Relaxed structures: amorphous Al0.9Pr0.1O0.91N0.39 on GaN

The learned potential PET-MAD made the insulator by melting and quenching. DFT then relaxed each cell, the stacks only partly.

A cell of the glass alone (Al48N21O48Pr5), relaxed in r2SCAN:
122
Lattice="11.4178 -0.0698 0.3417 -0.0698 10.8972 -0.0757 0.3417 -0.0757 11.4038" pbc="T T T"
Pr 2.924 0.866 0.191
N 0.542 1.367 0.311
O 5.39 0.202 0.381
Al 11.117 2.86 0.414
Al 8.495 7.07 0.418
Al 4.88 4.305 0.475
O 0.89 4.17 0.691
O 7.82 5.45 0.652
O 3.266 5.6 0.741
O 10.959 9.557 0.821
Al 0.462 8.194 1.109
Al 9.154 10.028 1.052
N 2.286 8.352 1.44
Al 0.101 0.215 1.594
Al 9.223 4.585 1.572
O 9.87 6.306 1.615
Al 3.549 7.08 1.642
N 5.453 7.169 1.621
N 8.232 8.488 1.646
O 7.162 1.946 1.669
Al 5.8 0.742 1.966
N 5.176 4.213 2.336
Al 6.459 8.607 2.266
O 9.81 0.266 2.359
Al 0.812 4.032 2.523
N 1.468 10.86 2.533
O 4.24 1.461 2.638
O 10.517 3.486 2.583
Al 6.653 3.26 2.778
Al 9.362 7.524 2.807
O 6.479 10.366 2.77
O 2.182 2.916 3.029
Al 2.324 9.333 3.011
O 8.103 4.264 3.121
Al 5.284 5.928 3.099
O 10.906 8.285 3.103
Al 3.935 3.192 3.263
O 3.597 6.465 3.355
Al 2.633 0.965 3.612
O 0.95 5.405 3.568
Pr 9.084 1.87 3.728
O 6.118 8.384 3.963
O 3.461 10.193 4.104
O 6.711 2.159 4.156
O 8.636 6.873 4.222
O 1.618 8.221 4.231
Al 2.096 6.491 4.251
Al 7.874 5.346 4.538
Al 6.887 9.946 4.593
O 8.494 10.682 4.708
N 6.093 5.707 4.78
Al 11.336 8.498 4.838
N 4.333 3.163 5.073
O 2.068 1.261 5.303
Al 6.019 7.485 5.452
O 10.306 1.747 5.723
Al 5.8 1.861 5.709
Al 4.076 9.83 5.745
O 10.575 7.308 5.88
N 5.742 10.787 5.933
O 2.264 6.295 5.969
O 4.439 8.068 6.049
Al 9.644 0.115 6.137
Al 2.898 2.677 6.143
Al 5.406 4.434 6.061
N 11.051 9.84 6.087
O 8.586 5.302 6.194
Al 8.781 7.203 6.184
N 7.385 8.444 6.196
Al 1.229 0.009 6.323
N 6.708 3.175 6.822
Pr 0.231 5.717 6.913
N 1.419 3.446 6.973
Al 3.622 6.764 6.983
Al 11.255 2.393 7.095
N 2.688 10.115 7.071
O 4.058 1.906 7.316
Al 6.988 9.906 7.255
O 8.447 0.191 7.432
Al 8.282 3.991 7.407
N 4.672 5.34 7.405
O 0.294 0.946 7.515
Al 10.57 8.713 7.614
O 10.006 3.467 7.802
O 9.205 7.495 7.919
N 0.529 8.017 8.131
Al 3.462 0.545 8.283
Al 2.189 8.728 8.277
Al 1.758 3.115 8.767
N 3.197 7.266 8.759
O 9.808 9.747 8.943
Pr 5.775 2.608 9.024
O 8.285 4.518 9.138
Al 4.122 5.657 9.101
N 7.119 9.598 9.153
Al 8.503 0.037 9.323
O 2.399 1.524 9.311
O 4.802 0.33 9.387
Al 8.508 8.256 9.378
O 2.751 4.429 9.528
O 11.015 5.438 9.526
O 7.843 1.655 9.647
Al 10.083 3.927 9.681
Pr 0.297 0.121 9.761
O 11.616 2.886 9.948
O 2.249 9.695 9.875
Al 11.408 7.078 10.018
Al 5.634 9.96 10.237
N 5.493 5.408 10.372
Al 7.326 5.041 10.507
O 7.504 7.136 10.471
O 9.857 7.722 10.587
Al 2.926 8.171 10.64
N 4.717 8.501 10.808
O 1.208 7.317 10.953
Al 5.809 7.135 11.101
O 9.104 0.149 11.185
O 6.74 3.379 11.16
Al 2.719 4.324 11.285
Al 8.176 2.123 11.358
O 3.959 3.028 11.444
N 9.673 3.282 11.516

A cell of the glass alone (Al48N21O48Pr5), relaxed in r2SCAN:
122
Lattice="11.3497 -0.0778 -0.096 -0.0778 11.5102 -0.1768 -0.096 -0.1768 11.5918" pbc="T T T"
O 3.205 10.852 -0.119
Al 4.363 9.533 0.083
O 0.501 3.803 0.294
Al 0.271 5.758 0.44
Al 6.749 7.542 0.361
O 11.23 10.002 0.54
Al 0.036 0.317 0.561
O 7.136 0.635 0.699
Al 3.016 0.888 0.803
O 9.817 0.939 0.827
Pr 8.986 3.227 0.779
O 3.426 8.156 0.818
N 5.97 9.207 0.772
O 3.849 4.539 0.939
N 5.651 6.236 0.941
N 8.473 7.419 0.901
Al 5.963 1.832 1.077
N 1.316 1.447 1.177
Al 9.665 9.046 1.212
O 10.073 5.261 1.271
N 6.787 3.312 1.651
Al 8.52 0.266 1.83
Al 5.528 4.636 1.778
N 4.384 1.53 1.874
Al 0.874 3.022 1.915
O 1.248 6.239 1.889
Al 4.688 7.454 2.02
N 8.466 10.072 2.088
Al 2.762 5.359 2.158
Al 9.402 6.607 2.194
O 10.634 7.909 2.367
Al 6.682 9.694 2.378
O 10.834 2.912 2.82
O 2.615 11.102 2.781
O 2.223 3.745 2.866
O 6.174 8.039 3.041
O 8.647 1.368 3.218
Al 3.702 2.773 3.165
N 3.641 6.542 3.22
Al 0.791 7.382 3.246
Al 4.249 0.261 3.348
O 4.908 4.126 3.431
N 5.78 10.929 3.428
Al 10.297 1.594 3.746
O 8.718 6.609 3.924
Al 1.377 10.713 3.89
O 1.509 8.878 3.985
Pr 6.563 2.208 4.13
O 11.281 0.089 4.281
Al 7.094 7.29 4.302
N 4.096 1.672 4.529
Al 4.419 5.538 4.505
O 0.208 6.336 4.564
Al 5.7 10.278 5.131
Al 10.042 6.644 5.2
O 8.044 3.847 5.311
N 6 6.168 5.303
Al 2.657 9.028 5.386
O 10.297 2.028 5.519
O 4.417 8.984 5.453
N 7 8.756 5.607
O 2.11 10.734 5.573
O 3.28 5.279 5.853
O 10.035 8.286 5.88
Al 8.681 9.341 5.854
Al 10.542 0.259 5.986
O 5.544 3.339 6.03
N 8.851 11.057 6.139
Al 6.665 4.647 6.209
Al 5.529 7.762 6.202
Al 4.532 1.922 6.338
Al 9.015 2.889 6.357
Pr 1.363 3.992 6.416
N 5.679 0.233 6.462
O 2.224 7.922 6.634
O 10.004 5.828 6.785
O 2.73 2.063 6.903
Al 7.443 0.202 7.214
Al 2.169 0.35 7.173
Al 3.082 6.454 7.18
O 0.356 0.326 7.427
O 7.93 1.909 7.352
O 4.704 7.194 7.662
O 9.857 3.383 7.907
N 7.275 4.74 7.93
Pr 0.316 7.726 7.877
Al 9.127 5.014 8.048
N 1.68 5.621 8.016
Al 5.053 0.162 8.333
N 3.197 -0.146 8.551
N 5.094 2.04 8.612
O 6.655 11.117 8.553
Al 8.937 2.07 8.842
Al 10.874 11.285 8.753
O 10.858 9.558 8.879
O 9.407 0.481 9.109
Al 6.425 3.252 9.054
Al 3.438 2.39 9.346
O 1.454 3.015 9.323
Al 5.083 7.757 9.368
Al 7.125 5.744 9.472
Al 2.003 4.718 9.552
O 8.981 5.798 9.631
Al 2.923 10.085 9.671
O 3.639 4.142 9.767
N 4.65 9.416 9.839
O 7.945 2.782 10.042
N 6.812 7.429 10.021
N 1.676 8.655 9.978
O 3.971 6.637 10.182
O 6.084 4.563 10.271
O 0.389 0.581 10.435
Pr 7.203 10.081 10.493
Al -0.075 8.952 10.663
Al 9.096 7.161 10.806
O 9.291 8.939 10.782
O 2.99 1.763 10.931
Al 1.223 2.159 10.922
Al 2.501 7.339 10.929
Al 4.539 5.134 11.015
O 1.647 5.745 10.95
O 10.887 7.044 11.016

A cell of the glass alone (Al48N21O48Pr5), relaxed in r2SCAN:
122
Lattice="11.008 -0.0935 -0.1986 -0.0935 11.7694 0.2698 -0.1986 0.2698 11.6192" pbc="T T T"
O 9.576 1.456 -0.063
N 10.03 6.917 0.19
O 5.393 4.033 0.323
O 8.427 4.2 0.396
Al 7.986 0.903 0.533
Al 3.872 3.128 0.511
N 3.887 6.583 0.461
N 5.817 9.061 0.462
Al 7.487 10.138 0.454
Al 2.131 0.748 0.633
O 3.775 1.406 0.66
Al 4.124 8.41 0.656
Al 9.828 3.048 0.768
N 0.399 4.033 0.887
Al 0.475 5.962 0.905
Al 10.055 8.613 1.018
O 6.836 2.002 1.213
Al 6.898 3.707 1.182
Al 6.903 7.74 1.414
Al 1.97 9.335 1.707
O 3.028 3.953 1.814
N 8.352 8.783 1.805
Pr 5.186 11.569 1.863
O 1.308 1.557 2.008
O 2.241 11.082 1.986
N 7.632 11.352 1.988
Al 3.169 5.744 2.168
O 1.543 6.362 2.23
O 3.607 8.817 2.312
O 9.415 2.512 2.374
Al 1.41 3.345 2.353
O 0.437 8.842 2.377
O 6.651 4.246 2.806
O 6.013 7.192 2.818
Al 7.742 9.991 3.144
Al 1.793 0.205 3.287
O 5.363 1.013 3.496
Al 4.89 8.476 3.49
O 6.012 9.782 3.524
Al 5.835 5.567 3.579
Pr 7.432 1.949 3.834
N 4.055 5.697 3.808
Al 10.236 2.815 3.902
N 0.831 3.759 4.046
O 2.592 1.502 4.252
O 0.431 10.996 4.294
O 3.252 10.902 4.484
Al 4.098 0.672 4.577
O 8.89 3.704 4.619
O 9.798 1.292 4.739
Pr 0.54 8.32 4.668
O 8.544 10.388 4.706
O 3.831 8.323 4.905
O 6.9 5.779 5.006
O 10.129 6.144 4.977
Al 10.065 11.361 5.021
Al 8.577 5.229 5.193
Al 0.541 5.037 5.301
Al 3.482 6.577 5.281
N 1.751 6.37 5.839
Al 3.353 9.776 5.787
O 4.368 1.141 6.214
O 7.23 2.023 6.179
Pr 2.805 2.91 6.161
N 9.959 8.577 6.318
Al 8.375 9.562 6.346
O 6.88 8.35 6.357
Al 6.483 6.624 6.508
O 4.657 6.592 6.649
O 1.793 9.329 6.56
O -0.056 3.982 6.66
Al 9.988 6.839 6.738
O 10.112 11.098 6.761
O 8.571 5.786 6.896
Pr 9.415 1.666 7.184
N 4.28 10.153 7.375
Al 5.964 9.363 7.566
O 7.395 10.4 7.637
Al 4.607 0.211 7.696
Al 6.365 2.445 7.679
Al -0.001 9.785 7.693
O 1.148 1.87 7.757
Al 1.824 6.317 7.757
O 4.786 3.228 7.966
N 2.326 4.56 8.025
Al 0.777 3.621 8.157
O 6.46 6.028 8.157
O 0.095 6.549 8.204
Al 2.681 9.371 8.228
O 6.203 0.735 8.336
O 7.725 3.372 8.394
Al 7.914 5.095 8.442
Al 4.684 6.795 8.457
N 2.88 7.58 8.786
Al 1.775 0.604 8.886
O 3.471 0.693 8.854
N 1.325 10.477 8.893
O 5.573 8.303 8.97
O 10.231 8.673 9.042
Al 3.701 4.075 9.089
Al 7.364 11.481 9.432
N 9.209 11.836 9.36
O 8.914 5.933 9.635
O -0.03 3.592 9.656
O 4.524 5.542 9.693
Al 10.475 6.947 9.72
Al 9.367 9.962 9.898
N 7.644 9.729 10.322
Al 6.393 8.487 10.506
Al 10.277 0.455 10.62
N 1.143 0.596 10.667
O 2.757 3.731 10.651
Al 2.407 7.368 10.666
Al 1.018 4.389 10.794
N 0.985 6.265 10.753
Al 1.055 10.391 10.753
O 6.976 0.244 10.884
Al 5.066 5.942 11.315
Al 8.405 6.138 11.336
N 10.357 10.285 11.428
N 6.697 6.862 11.5
N 2.24 9.171 11.533

A cell of the glass alone (Al48N21O48Pr5), relaxed in r2SCAN:
122
Lattice="11.3733 -0.1424 0.0738 -0.1424 11.3388 0.3581 0.0738 0.3581 11.6776" pbc="T T T"
N 4.3 7.239 0.424
O 6.877 7.485 0.385
N 8.725 9.254 0.516
O 6.11 2.299 0.62
O 0.466 1.689 0.653
Al 10.423 2.579 0.747
Al 2.388 11.242 0.742
O 9.113 6.258 0.774
O 3.627 9.978 0.798
N 9.077 1.233 0.953
O 1.83 3.921 1.119
Al 4.507 1.87 1.331
Al 10.721 5.827 1.448
Al 7.546 5.671 1.459
Al 5.491 7.767 1.81
Al 0.288 0.47 1.859
Pr 3.453 5.523 1.908
N 10.67 10.192 1.932
N 6.138 9.504 2.017
N 10.484 3.978 2.108
Al 9.697 8.705 2.164
O 4.867 0.469 2.302
O 6.247 6.332 2.537
Al 4.412 9.966 2.452
O 1.837 11.263 2.471
O 3.99 3.013 2.564
Al 0.864 3.981 2.556
O 10.756 7.273 2.552
Al 9.027 0.928 2.759
O 1.305 5.716 2.934
O 4.14 8.151 2.934
O 10.752 1.154 3.221
O 8.255 5.181 3.189
O 8.305 8.104 3.203
Al 7.228 9.5 3.475
O 8.261 2.4 3.557
Al 9.34 3.847 3.55
Al 0.612 7.14 3.744
O 8.145 10.923 3.884
Al 7.462 6.572 4.011
Al 1.883 10.272 3.966
Al 4.697 0.597 4.055
Al 3.161 3.176 4.133
O 1.542 8.587 4.068
N 1.256 3.158 4.214
O 3.666 10.348 4.259
O 3.663 4.873 4.463
Al 0.271 1.53 4.635
Al 7.07 2.33 4.86
O 6.182 0.805 4.966
O 3.647 1.689 4.971
O 6.49 9.139 5.036
O 5.99 6.411 5.143
O 10.123 3.647 5.204
Pr 3.732 7.996 5.213
O 1.092 11.275 5.209
O 6.003 3.579 5.402
Al 0.432 4.553 5.36
N 0.04 6.458 5.369
Al 4.995 4.991 5.605
O 8.305 7.025 5.609
Al 9.973 7.56 5.907
O 10.076 9.342 5.853
N 10.496 0.812 6.065
Al 6.731 7.832 6.234
Pr 8.021 10.801 6.332
O 7.992 2.206 6.361
Al 9.74 2.416 6.535
Al 11.212 10.469 6.619
Pr 2.926 0.279 6.786
O 3.057 9.453 6.816
N 1.066 4.442 7.077
O 5.156 7.786 7.058
N 4.368 4.878 7.389
Al 0.541 6.342 7.359
O 10.402 7.325 7.575
O 7.44 8.849 7.574
Pr 5.917 2.706 7.659
N 2.367 6.884 7.904
Al 2.583 4.947 8.042
Al 4.453 6.643 8.125
N 0.84 10.199 8.058
N 10.226 2.672 8.296
Al 2.207 8.796 8.254
O 7.584 0.532 8.395
Al 0.779 3.083 8.394
N 1.808 1.551 8.469
O 4.714 0.894 8.887
O 8.552 5.166 8.948
Al 9.597 6.647 8.916
Al 9.188 1.196 9.134
Al 6.781 8.409 9.138
O 11.08 5.752 9.18
N 5.868 6.773 9.379
Al 0.549 11.382 9.512
O 6.069 3.839 9.571
Al 9.499 3.762 9.559
N 1.839 4.17 9.736
Al 6.986 5.352 9.69
O 3.148 9.088 9.67
Al 3.089 1.238 9.78
O 8.514 7.724 9.789
Al 6.105 11.342 9.832
N 10.406 0.178 9.969
O 8.343 2.516 10.142
N 5.941 9.589 10.336
Al 0.532 5.276 10.518
O 1.819 11.281 10.831
O 10.514 3.972 10.979
O 6.943 0.381 11.083
Al 4.094 9.131 11.088
Al 5.704 6.828 11.214
Al 5.703 3.984 11.29
Al 2.639 3.604 11.36
N 3.432 1.89 11.532
Al 8.628 7.989 11.507
O 4.132 4.578 11.59
N 6.851 5.342 11.589
Al 7.653 1.859 11.664
O 0.529 6.462 11.748
Al 6.966 9.981 12.008
Al 9.866 11.126 12.072

A cell of the glass alone (Al48N21O48Pr5), relaxed in r2SCAN:
122
Lattice="11.58 -0.2188 -0.1039 -0.2188 11.3893 -0.2462 -0.1039 -0.2462 11.5209" pbc="T T T"
Al 8.003 9.584 -0.178
O 1.947 7.082 -0.023
Al 3.644 1.863 0.264
O 8.411 6.744 0.428
Al 7.884 3.509 0.469
N 10.888 -0.037 0.591
O 0.739 9.147 0.635
N 3.866 9.103 0.632
O 4.365 3.601 0.69
Al 0.306 7.136 0.843
Al 6.245 0.596 0.881
Al 0.286 1.805 0.894
Al 3.506 7.296 0.857
O 2.049 1.851 1.065
O 6.769 2.297 1.248
O 0.292 5.511 1.54
O 8.953 4.15 1.59
N 8.485 9.478 1.61
O 10.674 7.58 1.837
Al 8.939 7.68 1.848
Al 9.795 10.844 1.901
O 4.332 1.434 2.017
O 11.423 2.74 1.989
O 5.972 10.847 2.028
Pr 2.11 4.213 2.116
Al 10.558 4.269 2.122
Al 4.214 10.119 2.119
Al 5.329 2.919 2.155
O 3.381 6.364 2.29
Al 1.126 9.719 2.275
O 2.474 10.845 2.504
O 11.263 10.274 2.854
Al 7.475 10.256 2.998
Al 3.04 1.183 3.305
O 1.588 8.326 3.308
O 8.548 7.097 3.419
O 4.444 9.278 3.594
N 9.09 0.081 3.65
O 10.617 4.921 3.744
Al 2.702 6.949 3.777
N 5.292 3.307 3.89
N 2.101 2.631 4.025
O 1.849 5.476 4.226
Pr 11.092 7.14 4.178
Al 10.47 10.71 4.426
O 7.171 9.383 4.589
O 4.006 0.562 4.681
Al 7.685 6.399 4.721
O 6.027 6.93 4.848
Al 5.474 8.628 4.814
Al 8.629 1.377 4.892
Al 0.508 2.235 4.904
O 8.144 4.695 4.855
Al 6.642 3.789 5.036
O 9.986 9.148 5.008
Al 5.104 1.824 5.116
N 10.143 2.465 5.129
Al 9.883 4.261 5.143
O 3.66 7.447 5.133
Al 2.319 4.116 5.299
Pr 2.61 9.785 5.345
N 6.997 1.989 5.542
N 0.247 0.586 5.745
Al 8.488 8.87 5.795
Al 4.712 6.148 5.934
O 0.93 8.035 6.03
O 8.43 7.12 6.169
O 0.961 3.428 6.253
O 5.912 4.819 6.263
O 5.033 9.455 6.311
O 9.064 0.362 6.4
N 3.436 4.826 6.536
Al 10.549 1.323 6.591
N 10.645 5.317 6.643
O 4.745 2.062 6.924
Al 6.617 1.943 7.389
Al 0.381 7.093 7.367
Al 4.89 3.913 7.548
Al -0.043 4.112 7.512
Al 9.261 6.254 7.55
O 8.645 9.437 7.503
O 4.478 7.01 7.598
Al 4.343 8.744 7.723
O 2.878 9.852 7.716
Al 8.44 -0.264 7.903
O 10.474 2.537 7.896
Al 3.161 5.85 8.04
O 10.474 7.534 8.011
N 6.398 3.354 8.433
N 6.865 0.455 8.476
N 1.681 6.765 8.678
Al 9.99 9.062 8.721
Pr 4.431 0.384 8.854
O 0.773 4.246 9.061
O 4.004 4.617 9.074
N 8.489 5.705 9.127
N 9.516 0.338 9.28
O 4.539 9.166 9.419
Al 7.553 4.137 9.493
Al 10.024 2.193 9.574
N -0.03 10.062 9.58
Pr 2.024 8.886 9.94
Al 7.852 0.86 10.033
O 2.939 1.879 10.045
Al 1.543 2.971 10.1
Al 11.074 0.063 10.192
Al 1.126 5.719 10.153
N 8.44 2.625 10.38
Al 9.347 6.671 10.431
N 9.34 8.595 10.425
N 0.027 2.035 10.583
O 11.078 6.229 10.649
Al 4.094 4.632 10.854
Al 4.944 8.308 10.877
O 2.21 4.39 11.025
O 6.646 8.148 10.996
O 6.738 4.516 11.136
O 4.843 0.504 11.19
N 4.738 6.377 11.246
Al 10.854 9.375 11.184
Al 6.635 6.295 11.293
O 7.471 -0.328 11.358

A cell of the glass alone (Al48N21O48Pr5), relaxed in r2SCAN:
122
Lattice="10.9644 -0.1037 -0.0457 -0.1037 11.6162 0.0741 -0.0457 0.0741 11.7112" pbc="T T T"
N 6.767 8.053 0.105
Al 3.433 5.017 0.288
Pr 7.258 5.688 0.272
N 1.594 5.617 0.512
Al 10.827 4.161 0.633
O 4.692 6.195 0.636
O 2.642 10.76 0.945
N 0.607 2.597 0.981
O 8.897 3.827 0.972
O 3.758 3.481 1.122
O 6.152 1.371 1.38
O 8.606 9.236 1.534
O 5.971 10.183 1.464
Al 2.143 2.886 1.846
Al 6.858 8.718 1.873
Al 4.718 2.252 1.958
O 10.584 5.213 2.21
Al 1.053 6.324 2.187
Al 6.558 11.545 2.313
O 3.099 1.411 2.373
Al 2.057 11.423 2.394
Al 9.022 4.534 2.618
O 0.229 10.814 2.584
O 7.656 5.668 2.674
Al 9.477 10.237 2.661
O 8.263 11.53 3.076
O 1.942 3.935 3.203
N 1.28 7.737 3.389
O 5.49 2.767 3.472
N 6.456 8.214 3.596
Pr 3.834 8.654 3.579
Al 0.702 9.613 3.93
N 2.482 10.528 3.92
O 5.731 11.25 3.894
O 8.739 3.565 4.031
O 9.742 9.112 3.991
Al 7.04 6.506 4.14
Al 5.522 1.26 4.464
Al 6.989 3.525 4.566
O 3.36 6.469 4.632
Al 1.75 3.18 4.719
Al 8.296 0.421 4.789
O 5.944 5.073 4.867
Al 6.428 9.631 4.887
O 1.54 1.411 4.953
Al 2.851 0.172 5.134
Al 1.682 7.02 5.062
N 7.066 1.695 5.177
O 4.117 1.391 5.433
O 9.749 1.246 5.457
O 8.154 6.473 5.478
O 0.272 3.761 5.554
Al 4.224 5.299 5.596
Al 9.519 9.448 5.744
N 0.231 10.376 5.697
Al 9.591 3.076 5.798
N 4.942 9.249 5.823
N 7.872 10.446 5.834
Al 0.32 0.563 5.93
N 2.904 3.976 5.986
O 2.402 8.339 6.011
O 7.986 3.727 6.354
N 0.515 6.357 6.459
Al 9.469 6.533 6.557
Al 3.94 2.647 6.756
Al 1.248 4.662 6.762
Al 4.075 7.918 6.786
Al 1.572 9.732 6.767
Al 7.113 2.259 6.891
N 2.697 11.124 6.916
N 4.484 6.168 7.231
N 9.706 8.256 7.201
Al 4.36 10.384 7.232
N 5.618 3.017 7.548
Al 7.169 10.977 7.614
O 0.552 0.85 7.675
O 9.967 2.803 7.682
O 7.969 1.044 7.795
Pr 6.756 5.228 7.865
Al 0.365 7.558 7.931
O 9.056 5.756 8.101
N 5.467 11.519 8.07
Al 9.723 1.057 8.185
O 3.918 8.958 8.226
N 3.339 1.903 8.339
O 1.242 8.989 8.321
Al 2.203 0.435 8.362
O 1.27 4.187 8.448
O 9.475 10.909 8.535
Al 8.948 9.191 8.61
Al 5.142 1.567 8.681
O 7.227 9.546 8.672
Al 3.999 5.996 9.033
Al 10.895 3.02 9.181
Al 2.598 3.209 9.345
O 2.593 6.997 9.407
O 0.119 6.729 9.521
Al 2.661 8.829 9.561
Al 9.427 5.478 9.814
O 5.535 6.424 9.824
O 2.413 10.851 9.778
O 1.342 2.19 10.013
N 9.791 1.52 10.055
O 7.855 4.497 10.068
N 3.218 4.676 10.177
O 5.769 1.465 10.294
Al 1.551 5.74 10.253
O 10.674 4.312 10.439
N 9.522 9.13 10.356
Al 9.587 11.101 10.358
Pr 5.561 10.64 10.5
Al 10.652 7.822 10.793
O 4.031 8.861 10.817
O 1.254 8.742 11.048
Pr 7.771 2.215 11.131
Al 5.08 7.538 11.172
O 7.938 11.073 11.18
Al 0.307 1.576 11.307
O 9.401 6.551 11.288
Al 1.607 10.448 11.334
O 0.126 11.416 11.402
Al 8.16 9.248 11.512
